Relaxed surfaces of ZrGe (Cmcm)

Miller indices refer to the conventional cell with roughly a = 3.8 Å, b = 10.3 Å, c = 3.8 Å. A slab's termination, or an adsorbate's site, needn't be the most stable one. Unless it was free, the lattice is the bulk crystal's, which may come from another functional.

A (010) slab (4 Ge and 4 Zr atoms), relaxed in RPBE:
8
Lattice="3.8524 0 0 0 3.919 0 0 0 23.4324" pbc="T T F"
Ge 0 0.98 7.485
Zr 1.926 2.939 7.986
Zr 0 0.98 10.304
Ge 1.926 2.939 10.753
Ge 1.926 0.98 12.68
Zr 0 2.939 13.129
Zr 1.926 0.98 15.447
Ge 0 2.939 15.947

A (010) slab with H added as an adsorbate (8 Ge, 1 H and 8 Zr atoms), relaxed in RPBE with the first 8 atoms held:
17
Lattice="3.8524 3.919 0 -3.8524 3.919 0 0 0 23.4324" pbc="T T F"
Ge 0 0.98 6.235
Ge 0 4.899 6.235
Zr -1.926 2.939 6.736
Zr 1.926 2.939 6.736
Zr 0 0.98 9.054
Zr 0 4.899 9.054
Ge -1.926 2.939 9.503
Ge 1.926 2.939 9.503
Ge -1.927 4.898 11.411
Ge 1.925 4.899 11.411
Zr -0.007 2.939 11.88
Zr -0.001 6.858 11.883
Zr -1.905 4.803 14.171
Zr 1.948 4.994 14.171
Ge 0.188 2.939 14.716
Ge -0.084 6.858 14.694
H -1.508 2.939 15.257

A (010) slab with H added as an adsorbate (8 Ge, 1 H and 8 Zr atoms), relaxed in RPBE with the first 8 atoms held:
17
Lattice="3.8524 3.919 0 -3.8524 3.919 0 0 0 23.4324" pbc="T T F"
Ge 0 0.98 6.235
Ge 0 4.899 6.235
Zr -1.926 2.939 6.736
Zr 1.926 2.939 6.736
Zr 0 0.98 9.054
Zr 0 4.899 9.054
Ge -1.926 2.939 9.503
Ge 1.926 2.939 9.503
Ge -1.926 4.905 11.411
Ge 1.926 4.892 11.411
Zr -0.01 2.939 11.886
Zr 0.01 6.858 11.886
Zr -1.926 4.833 14.172
Zr 1.926 4.964 14.172
Ge 0.1 2.939 14.71
Ge -0.1 6.858 14.71
H -1.926 2.939 15.204

A (010) slab with H added as an adsorbate (8 Ge, 1 H and 8 Zr atoms), relaxed in RPBE with the first 8 atoms held:
17
Lattice="3.8524 3.919 0 -3.8524 3.919 0 0 0 23.4324" pbc="T T F"
Ge 0 0.98 6.235
Ge 0 4.899 6.235
Zr -1.926 2.939 6.736
Zr 1.926 2.939 6.736
Zr 0 0.98 9.054
Zr 0 4.899 9.054
Ge -1.926 2.939 9.503
Ge 1.926 2.939 9.503
Ge -1.938 4.882 11.443
Ge 1.915 4.884 11.389
Zr -0.022 2.929 11.92
Zr -0.017 6.841 11.88
Zr 2.001 4.794 14.111
Zr -1.856 4.795 14.225
Ge 0.096 2.831 14.74
Ge 0.066 6.747 14.684
H -0.912 3.695 15.772

A (010) slab with H added as an adsorbate (8 Ge, 1 H and 8 Zr atoms), relaxed in RPBE with the first 8 atoms held:
17
Lattice="3.8524 3.919 0 -3.8524 3.919 0 0 0 23.4324" pbc="T T F"
Ge 0 0.98 6.235
Ge 0 4.899 6.235
Zr -1.926 2.939 6.736
Zr 1.926 2.939 6.736
Zr 0 0.98 9.054
Zr 0 4.899 9.054
Ge -1.926 2.939 9.503
Ge 1.926 2.939 9.503
Ge -1.926 4.899 11.399
Ge 1.926 4.899 11.399
Zr 0 6.858 11.878
Zr 0 2.939 12.005
Zr -1.926 4.899 14.119
Zr 1.926 4.899 14.119
Ge 0 6.858 14.67
Ge 0 2.939 14.822
H 0 2.939 16.392
